Relaxed structures: Fm-3m Ag(111) on P42/n Nb3Si(110)

10 cells of Ag(111) on 1 of Nb3Si(110), with [1-21] along [001]; the film is strained by +3.8% and +0.0% in the plane and −1.3% along its normal. The learned potential PET-MAD placed the film on the substrate, for up to three pairs of terminations. DFT then relaxed up to 6 Å on each side of the interface, with the rest of the substrate held and the rest of the film rigid, and the same atoms of each slab alone.

The interface (50 Ag, 48 Nb and 16 Si atoms), relaxed in r2SCAN+rVV10:
114
Lattice="5.1921 0 0 0 14.4341 0 0 0 38.4" pbc="T T F"
Si 3.64 1.236 7.121
Nb 5 3.412 7.107
Si 4.149 8.454 7.121
Nb 2.789 10.631 7.107
Si 1.365 5.521 7.572
Si 1.234 12.738 7.566
Nb 1.09 0.948 7.803
Nb 1.505 8.165 7.801
Nb 4 6.043 7.995
Nb 3.792 13.261 7.995
Nb 2.588 3.42 8.405
Nb 0.012 10.638 8.404
Nb 0.143 3.821 9.737
Nb 2.453 11.036 9.735
Nb 4.038 1.193 9.786
Nb 3.752 8.41 9.786
Nb 1.434 6.336 10.102
Nb 1.167 13.556 10.099
Si 1.484 1.692 10.246
Si 1.113 8.907 10.246
Si 4.052 5.963 10.615
Si 3.739 13.178 10.614
Nb 2.794 3.7 11.294
Nb 4.995 10.915 11.294
Nb 2.671 0.695 12.385
Nb 5.117 7.912 12.385
Nb 0.172 2.298 12.467
Nb 2.424 9.515 12.467
Nb 0.172 4.919 12.644
Nb 2.424 12.136 12.644
Nb 2.671 6.522 12.726
Nb 5.117 13.739 12.726
Nb 2.768 3.52 13.866
Nb 5.02 10.737 13.866
Si 4.048 1.281 14.477
Si 3.74 8.498 14.477
Si 1.452 5.53 14.883
Si 1.144 12.748 14.883
Nb 1.417 0.935 15.032
Nb 1.185 8.157 15.076
Nb 4.013 6.06 15.194
Nb 3.77 13.274 15.161
Nb 0.055 3.454 15.543
Nb 2.543 10.677 15.57
Nb 2.567 3.689 16.86
Nb 0.047 10.905 16.86
Nb 3.731 1.096 17.128
Nb 3.998 8.332 17.139
Nb 1.31 6.175 17.302
Nb 1.302 13.445 17.312
Si 1.075 1.677 17.477
Si 1.424 8.807 17.602
Si 3.873 12.972 17.724
Si 3.913 5.785 17.788
Nb 5.072 3.607 18.807
Nb 2.665 10.823 18.797
Nb 5.083 0.571 19.589
Nb 2.477 2.231 19.631
Nb 2.724 7.659 19.64
Nb 2.497 4.791 19.713
Nb 0.136 6.902 19.686
Nb 0.02 9.611 19.657
Nb 0.101 12.146 19.728
Nb 2.604 13.777 19.793
Ag 4.234 2.232 21.901
Ag 4.358 5.101 21.894
Ag 1.729 9.359 21.925
Ag 4.17 10.851 22.028
Ag 1.608 0.722 22.089
Ag 1.564 3.561 22.063
Ag 1.766 6.456 22.107
Ag 4.325 7.999 22.115
Ag 1.69 12.208 22.084
Ag 4.284 13.722 22.113
Ag 3.342 3.623 24.302
Ag 0.731 10.79 24.338
Ag 3.349 0.752 24.353
Ag 0.706 2.158 24.378
Ag 0.745 5.04 24.369
Ag 3.409 6.484 24.375
Ag 0.806 7.934 24.374
Ag 3.329 9.387 24.375
Ag 3.349 12.272 24.397
Ag 0.769 13.694 24.395
Ag 5.038 0.717 26.681
Ag 2.442 2.16 26.681
Ag 5.038 3.604 26.681
Ag 2.442 5.047 26.681
Ag 5.038 6.491 26.681
Ag 2.442 7.934 26.681
Ag 5.038 9.377 26.681
Ag 2.442 10.821 26.681
Ag 5.038 12.264 26.681
Ag 2.442 13.708 26.681
Ag 1.539 0.718 28.985
Ag 4.135 2.161 28.985
Ag 1.539 3.605 28.985
Ag 4.135 5.048 28.985
Ag 1.539 6.491 28.985
Ag 4.135 7.935 28.985
Ag 1.539 9.378 28.985
Ag 4.135 10.822 28.985
Ag 1.539 12.265 28.985
Ag 4.135 13.709 28.985
Ag 3.228 0.719 31.301
Ag 0.631 2.162 31.301
Ag 3.228 3.606 31.301
Ag 0.631 5.049 31.301
Ag 3.228 6.493 31.301
Ag 0.631 7.936 31.301
Ag 3.228 9.38 31.301
Ag 0.631 10.823 31.301
Ag 3.228 12.266 31.301
Ag 0.631 13.71 31.301

The slab of P42/n Nb3Si(110) alone (48 Nb and 16 Si atoms), relaxed in r2SCAN+rVV10:
64
Lattice="5.1921 0 0 0 14.4341 0 0 0 25.92" pbc="T T F"
Si 3.64 1.236 6.631
Nb 5 3.412 6.617
Si 4.149 8.454 6.63
Nb 2.789 10.631 6.617
Si 1.365 5.521 7.081
Si 1.234 12.738 7.076
Nb 1.09 0.948 7.312
Nb 1.505 8.165 7.311
Nb 4 6.043 7.505
Nb 3.792 13.261 7.505
Nb 2.588 3.42 7.915
Nb 0.012 10.638 7.914
Nb 0.143 3.821 9.247
Nb 2.453 11.036 9.245
Nb 4.038 1.193 9.296
Nb 3.752 8.41 9.296
Nb 1.434 6.336 9.612
Nb 1.167 13.556 9.609
Si 1.484 1.692 9.756
Si 1.113 8.907 9.756
Si 4.052 5.963 10.125
Si 3.739 13.178 10.124
Nb 2.794 3.7 10.804
Nb 4.995 10.915 10.804
Nb 2.671 0.695 11.895
Nb 5.117 7.912 11.895
Nb 0.172 2.298 11.977
Nb 2.424 9.515 11.977
Nb 0.172 4.919 12.153
Nb 2.671 6.522 12.235
Nb 2.424 12.136 12.153
Nb 5.117 13.739 12.235
Nb 2.768 3.52 13.376
Nb 5.02 10.737 13.376
Si 4.048 1.281 13.987
Si 3.74 8.498 13.987
Si 1.452 5.53 14.392
Si 1.144 12.748 14.392
Nb 1.428 0.918 14.523
Nb 1.168 8.135 14.522
Nb 4.017 6.059 14.68
Nb 3.771 13.277 14.68
Nb 0.043 3.458 15.031
Nb 2.554 10.675 15.031
Nb 2.534 3.689 16.319
Nb 0.062 10.906 16.319
Nb 3.703 1.058 16.69
Nb 4.087 8.275 16.69
Nb 1.232 6.231 16.866
Si 1.535 8.885 16.949
Nb 1.364 13.447 16.865
Si 1.063 1.667 16.951
Si 3.832 5.744 17.258
Si 3.956 12.962 17.258
Nb 5.046 3.584 18.211
Nb 2.742 10.802 18.211
Nb 5.107 0.406 18.991
Nb 2.68 7.623 18.99
Nb 2.502 2.193 19.056
Nb 0.093 9.406 19.053
Nb 2.43 4.734 19.202
Nb 0.165 11.951 19.202
Nb 5.108 6.37 19.347
Nb 2.679 13.591 19.345

The strained slab of Fm-3m Ag(111) alone (50 Ag atoms), relaxed in r2SCAN+rVV10:
50
Lattice="5.1921 0 0 0 14.4341 0 0 0 22.4" pbc="T T F"
Ag 1.687 0.692 6.576
Ag 4.284 2.136 6.577
Ag 1.692 3.582 6.579
Ag 4.284 5.021 6.575
Ag 1.688 6.471 6.577
Ag 4.291 7.905 6.577
Ag 1.692 9.352 6.578
Ag 4.286 10.795 6.577
Ag 1.687 12.24 6.578
Ag 4.283 13.684 6.575
Ag 3.38 0.69 8.895
Ag 0.785 2.137 8.894
Ag 3.383 3.578 8.897
Ag 0.785 5.023 8.896
Ag 3.382 6.465 8.896
Ag 0.788 7.91 8.898
Ag 3.385 9.351 8.895
Ag 0.786 10.795 8.895
Ag 3.382 12.239 8.896
Ag 0.784 13.683 8.894
Ag 5.072 0.693 11.205
Ag 2.476 2.137 11.205
Ag 5.072 3.58 11.205
Ag 2.476 5.024 11.205
Ag 5.072 6.467 11.205
Ag 2.476 7.91 11.205
Ag 5.072 9.354 11.205
Ag 2.476 10.797 11.205
Ag 5.072 12.241 11.205
Ag 2.476 13.684 11.205
Ag 1.573 0.694 13.509
Ag 4.169 2.138 13.509
Ag 1.573 3.581 13.509
Ag 4.169 5.024 13.509
Ag 1.573 6.468 13.509
Ag 4.169 7.911 13.509
Ag 1.573 9.354 13.509
Ag 4.169 10.798 13.509
Ag 1.573 12.241 13.509
Ag 4.169 13.685 13.509
Ag 3.261 0.695 15.825
Ag 0.665 2.139 15.825
Ag 3.261 3.582 15.825
Ag 0.665 5.026 15.825
Ag 3.261 6.469 15.825
Ag 0.665 7.912 15.825
Ag 3.261 9.356 15.825
Ag 0.665 10.799 15.825
Ag 3.261 12.243 15.825
Ag 0.665 13.686 15.825

The interface (50 Ag, 48 Nb and 16 Si atoms), relaxed in r2SCAN+rVV10:
114
Lattice="5.1921 0 0 0 14.4341 0 0 0 38.4" pbc="T T F"
Nb 0.123 3.863 7.197
Nb 2.473 11.079 7.196
Si 1.496 1.693 7.344
Si 1.108 8.906 7.344
Nb 4.086 1.299 7.373
Nb 3.71 8.514 7.367
Nb 1.39 6.331 7.604
Nb 1.211 13.554 7.611
Si 3.999 5.987 7.903
Si 3.793 13.201 7.905
Nb 2.742 3.718 8.517
Nb 5.059 10.935 8.518
Nb 2.709 0.726 9.663
Nb 5.08 7.944 9.663
Nb 0.21 2.287 9.763
Nb 2.39 9.506 9.761
Nb 0.13 4.952 9.966
Nb 2.467 12.169 9.967
Nb 2.647 6.508 10.059
Nb 5.142 13.725 10.062
Nb 2.77 3.521 11.203
Nb 5.018 10.739 11.202
Si 4.048 1.281 11.791
Si 3.74 8.498 11.791
Si 1.452 5.53 12.197
Si 1.144 12.748 12.197
Nb 1.42 0.936 12.307
Nb 1.176 8.153 12.307
Nb 4.016 6.046 12.542
Nb 3.773 13.264 12.542
Nb 0.075 3.438 12.783
Nb 2.521 10.655 12.783
Nb 2.521 3.779 14.172
Nb 0.075 10.996 14.172
Nb 3.773 1.171 14.414
Nb 4.016 8.388 14.414
Nb 1.176 6.281 14.648
Nb 1.42 13.498 14.648
Si 1.144 1.687 14.759
Si 1.452 8.904 14.759
Si 3.729 5.931 15.166
Si 4.059 13.148 15.165
Nb 5.01 3.696 15.744
Nb 2.779 10.911 15.745
Nb 5.136 0.695 16.929
Nb 2.649 7.91 16.932
Nb 2.455 2.253 16.987
Nb 0.139 9.467 16.988
Nb 2.371 4.922 17.163
Nb 0.224 12.137 17.161
Nb 5.063 6.501 17.28
Nb 2.722 13.717 17.276
Nb 5.042 3.484 18.427
Nb 2.743 10.698 18.428
Si 3.782 1.244 19.086
Si 4.004 8.46 19.088
Nb 1.184 0.902 19.515
Si 1.065 5.538 19.538
Nb 1.409 8.121 19.527
Si 1.526 12.755 19.538
Nb 2.497 3.409 19.694
Nb 3.674 5.988 19.688
Nb 0.097 10.625 19.694
Nb 4.106 13.203 19.674
Ag 5.112 3.408 21.456
Ag 2.661 10.619 21.464
Ag 4.946 0.549 22.007
Ag 0.213 6.302 21.988
Ag 2.824 7.765 22.027
Ag 2.38 13.523 21.981
Ag 2.396 1.91 22.067
Ag 2.675 4.841 22.132
Ag 0.165 9.133 22.065
Ag 5.096 12.081 22.125
Ag 1.591 0.49 24.334
Ag 4.233 2.021 24.283
Ag 1.634 3.409 24.303
Ag 4.37 4.853 24.283
Ag 1.753 6.316 24.348
Ag 4.364 7.713 24.343
Ag 1.767 9.188 24.299
Ag 4.255 10.586 24.283
Ag 1.685 12.016 24.302
Ag 4.187 13.527 24.325
Ag 3.381 0.517 26.623
Ag 0.785 1.96 26.623
Ag 3.381 3.404 26.623
Ag 0.785 4.847 26.623
Ag 3.381 6.29 26.623
Ag 0.785 7.734 26.623
Ag 3.381 9.177 26.623
Ag 0.785 10.621 26.623
Ag 3.381 12.064 26.623
Ag 0.785 13.508 26.623
Ag 5.074 0.518 28.927
Ag 2.478 1.961 28.927
Ag 5.074 3.404 28.927
Ag 2.478 4.848 28.927
Ag 5.074 6.291 28.927
Ag 2.478 7.735 28.927
Ag 5.074 9.178 28.927
Ag 2.478 10.622 28.927
Ag 5.074 12.065 28.927
Ag 2.478 13.508 28.927
Ag 1.571 0.519 31.243
Ag 4.167 1.962 31.243
Ag 1.571 3.406 31.243
Ag 4.167 4.849 31.243
Ag 1.571 6.293 31.243
Ag 4.167 7.736 31.243
Ag 1.571 9.179 31.243
Ag 4.167 10.623 31.243
Ag 1.571 12.066 31.243
Ag 4.167 13.51 31.243

The slab of P42/n Nb3Si(110) alone (48 Nb and 16 Si atoms), relaxed in r2SCAN+rVV10:
64
Lattice="5.1921 0 0 0 14.4341 0 0 0 25.6" pbc="T T F"
Nb 0.123 3.863 6.523
Nb 2.473 11.079 6.522
Nb 4.086 1.299 6.698
Si 1.496 1.693 6.669
Nb 3.71 8.514 6.693
Si 1.108 8.906 6.67
Nb 1.39 6.331 6.929
Nb 1.211 13.554 6.936
Si 3.999 5.987 7.228
Si 3.793 13.201 7.23
Nb 2.742 3.718 7.842
Nb 5.059 10.935 7.843
Nb 2.709 0.726 8.988
Nb 5.08 7.944 8.988
Nb 0.21 2.287 9.088
Nb 2.39 9.506 9.086
Nb 0.13 4.952 9.291
Nb 2.467 12.169 9.292
Nb 2.647 6.508 9.384
Nb 5.142 13.725 9.387
Nb 2.77 3.521 10.528
Nb 5.018 10.739 10.527
Si 4.048 1.281 11.116
Si 3.74 8.498 11.116
Si 1.452 5.53 11.522
Si 1.144 12.748 11.522
Nb 1.42 0.936 11.632
Nb 1.176 8.153 11.632
Nb 4.016 6.046 11.867
Nb 3.773 13.264 11.867
Nb 0.075 3.438 12.108
Nb 2.521 10.655 12.108
Nb 2.521 3.779 13.497
Nb 0.075 10.996 13.497
Nb 3.773 1.171 13.739
Nb 4.016 8.388 13.739
Nb 1.176 6.281 13.973
Nb 1.42 13.498 13.973
Si 1.144 1.687 14.084
Si 1.452 8.904 14.084
Si 3.724 5.926 14.507
Si 4.064 13.143 14.508
Nb 5.016 3.698 15.066
Nb 2.773 10.915 15.066
Nb 5.125 0.7 16.222
Nb 2.664 7.917 16.222
Nb 2.456 2.249 16.325
Nb 0.14 9.466 16.325
Nb 2.358 4.923 16.532
Nb 0.238 12.14 16.533
Nb 5.059 6.467 16.638
Nb 2.73 13.684 16.638
Nb 5.017 3.473 17.772
Nb 2.771 10.69 17.772
Si 3.799 1.216 18.447
Si 3.99 8.433 18.447
Nb 1.201 0.827 18.618
Nb 1.395 8.044 18.618
Nb 3.66 5.891 18.903
Nb 4.129 13.108 18.903
Si 1.05 5.487 18.951
Si 1.546 12.704 18.952
Nb 2.461 3.348 19.062
Nb 0.135 10.565 19.061

The interface (50 Ag, 48 Nb and 16 Si atoms), relaxed in r2SCAN+rVV10:
114
Lattice="5.1921 0 0 0 14.4341 0 0 0 38.4" pbc="T T F"
Nb 2.6 0.863 7.241
Nb 5.186 8.086 7.237
Nb 0.087 2.434 7.317
Nb 2.512 9.65 7.315
Nb 0.025 4.917 7.506
Nb 2.568 12.13 7.503
Nb 2.709 6.767 7.557
Nb 5.082 13.981 7.556
Nb 2.697 3.592 8.364
Nb 5.097 10.808 8.362
Si 3.975 1.426 9.28
Si 3.818 8.645 9.281
Si 1.475 5.557 9.586
Si 1.125 12.776 9.585
Nb 1.386 0.982 9.689
Nb 1.214 8.199 9.689
Nb 4.025 6.144 9.882
Nb 3.769 13.36 9.882
Nb 0.043 3.501 10.208
Nb 2.552 10.717 10.208
Nb 2.533 3.777 11.519
Nb 0.064 10.994 11.521
Nb 3.772 1.168 11.856
Nb 4.019 8.384 11.858
Nb 1.176 6.281 12.034
Nb 1.42 13.498 12.034
Si 1.144 1.687 12.145
Si 1.452 8.904 12.145
Si 3.74 5.936 12.55
Si 4.048 13.153 12.55
Nb 5.02 3.697 13.161
Nb 2.768 10.914 13.161
Nb 5.117 0.695 14.302
Nb 2.671 7.912 14.302
Nb 2.424 2.298 14.384
Nb 0.172 9.515 14.384
Nb 2.424 4.919 14.56
Nb 5.117 6.522 14.642
Nb 0.172 12.136 14.56
Nb 2.671 13.739 14.642
Nb 4.999 3.522 15.703
Nb 2.789 10.738 15.701
Si 3.752 1.258 16.439
Si 4.036 8.476 16.439
Si 1.108 5.522 16.803
Si 1.492 12.739 16.803
Nb 1.163 0.868 16.919
Nb 1.432 8.086 16.923
Nb 2.455 3.38 17.193
Nb 3.747 6.026 17.239
Nb 0.14 10.601 17.187
Nb 4.046 13.243 17.234
Nb 5.177 3.669 18.528
Nb 2.619 10.88 18.523
Nb 3.738 1.116 19.11
Nb 4.061 8.333 19.107
Nb 1.484 6.179 19.298
Nb 1.121 13.397 19.298
Si 1.174 1.601 19.494
Si 1.436 8.812 19.507
Nb 2.68 3.709 19.783
Nb 5.127 10.923 19.776
Si 4.144 5.812 19.876
Si 3.654 13.022 19.869
Ag 0.069 3.904 21.647
Ag 2.537 11.11 21.639
Ag 0.007 1.015 21.785
Ag 2.604 8.228 21.793
Ag 0.063 6.802 21.938
Ag 2.547 14.003 21.934
Ag 2.651 2.327 22.1
Ag 2.614 5.375 22.057
Ag 5.126 9.565 22.106
Ag 5.185 12.588 22.054
Ag 4.37 2.445 24.222
Ag 1.684 3.867 24.238
Ag 1.729 9.656 24.22
Ag 1.719 12.504 24.231
Ag 1.65 0.939 24.281
Ag 4.334 5.283 24.25
Ag 1.679 6.795 24.261
Ag 4.237 8.147 24.282
Ag 4.248 11.101 24.254
Ag 4.264 14.025 24.261
Ag 3.379 0.978 26.563
Ag 0.783 2.421 26.563
Ag 3.379 3.865 26.563
Ag 0.783 5.308 26.563
Ag 3.379 6.751 26.563
Ag 0.783 8.195 26.563
Ag 3.379 9.638 26.563
Ag 0.783 11.082 26.563
Ag 3.379 12.525 26.563
Ag 0.783 13.968 26.563
Ag 5.072 0.978 28.867
Ag 2.476 2.422 28.867
Ag 5.072 3.865 28.867
Ag 2.476 5.309 28.867
Ag 5.072 6.752 28.867
Ag 2.476 8.195 28.867
Ag 5.072 9.639 28.867
Ag 2.476 11.082 28.867
Ag 5.072 12.526 28.867
Ag 2.476 13.969 28.867
Ag 1.568 0.98 31.183
Ag 4.164 2.423 31.183
Ag 1.568 3.867 31.183
Ag 4.164 5.31 31.183
Ag 1.568 6.753 31.183
Ag 4.164 8.197 31.183
Ag 1.568 9.64 31.183
Ag 4.164 11.084 31.183
Ag 1.568 12.527 31.183
Ag 4.164 13.97 31.183

The slab of P42/n Nb3Si(110) alone (48 Nb and 16 Si atoms), relaxed in r2SCAN+rVV10:
64
Lattice="5.1921 0 0 0 14.4341 0 0 0 25.92" pbc="T T F"
Nb 2.6 0.863 6.624
Nb 5.186 8.086 6.62
Nb 0.087 2.434 6.701
Nb 2.512 9.65 6.699
Nb 0.025 4.917 6.889
Nb 2.709 6.767 6.94
Nb 2.568 12.13 6.887
Nb 5.082 13.981 6.939
Nb 2.697 3.592 7.747
Nb 5.097 10.808 7.746
Si 3.975 1.426 8.663
Si 3.818 8.645 8.665
Si 1.475 5.557 8.969
Si 1.125 12.776 8.969
Nb 1.386 0.982 9.073
Nb 1.214 8.199 9.073
Nb 4.025 6.144 9.266
Nb 3.769 13.36 9.265
Nb 0.043 3.501 9.592
Nb 2.552 10.717 9.592
Nb 2.533 3.777 10.903
Nb 0.064 10.994 10.904
Nb 3.772 1.168 11.24
Nb 4.019 8.384 11.241
Nb 1.176 6.281 11.418
Nb 1.42 13.498 11.418
Si 1.144 1.687 11.528
Si 1.452 8.904 11.528
Si 3.74 5.936 11.934
Si 4.048 13.153 11.934
Nb 5.02 3.697 12.545
Nb 2.768 10.914 12.545
Nb 5.117 0.695 13.685
Nb 2.671 7.912 13.685
Nb 2.424 2.298 13.767
Nb 0.172 9.515 13.767
Nb 2.424 4.919 13.944
Nb 0.172 12.136 13.944
Nb 5.117 6.522 14.026
Nb 2.671 13.739 14.026
Nb 4.979 3.513 15.128
Nb 2.81 10.73 15.128
Si 3.716 1.259 15.778
Si 4.072 8.476 15.778
Si 1.104 5.517 16.172
Si 1.492 12.734 16.172
Nb 1.15 0.879 16.295
Nb 1.446 8.096 16.295
Nb 3.739 6.05 16.612
Nb 4.05 13.267 16.612
Nb 2.456 3.39 16.689
Nb 0.14 10.607 16.689
Nb 0.013 3.787 18.039
Nb 2.583 11.004 18.039
Nb 3.845 1.16 18.385
Nb 3.943 8.377 18.386
Nb 1.508 6.24 18.619
Nb 1.088 13.457 18.619
Si 1.278 1.692 18.811
Si 1.318 8.908 18.811
Nb 2.743 3.795 19.334
Si 4.138 5.957 19.3
Nb 5.046 11.012 19.334
Si 3.651 13.174 19.299
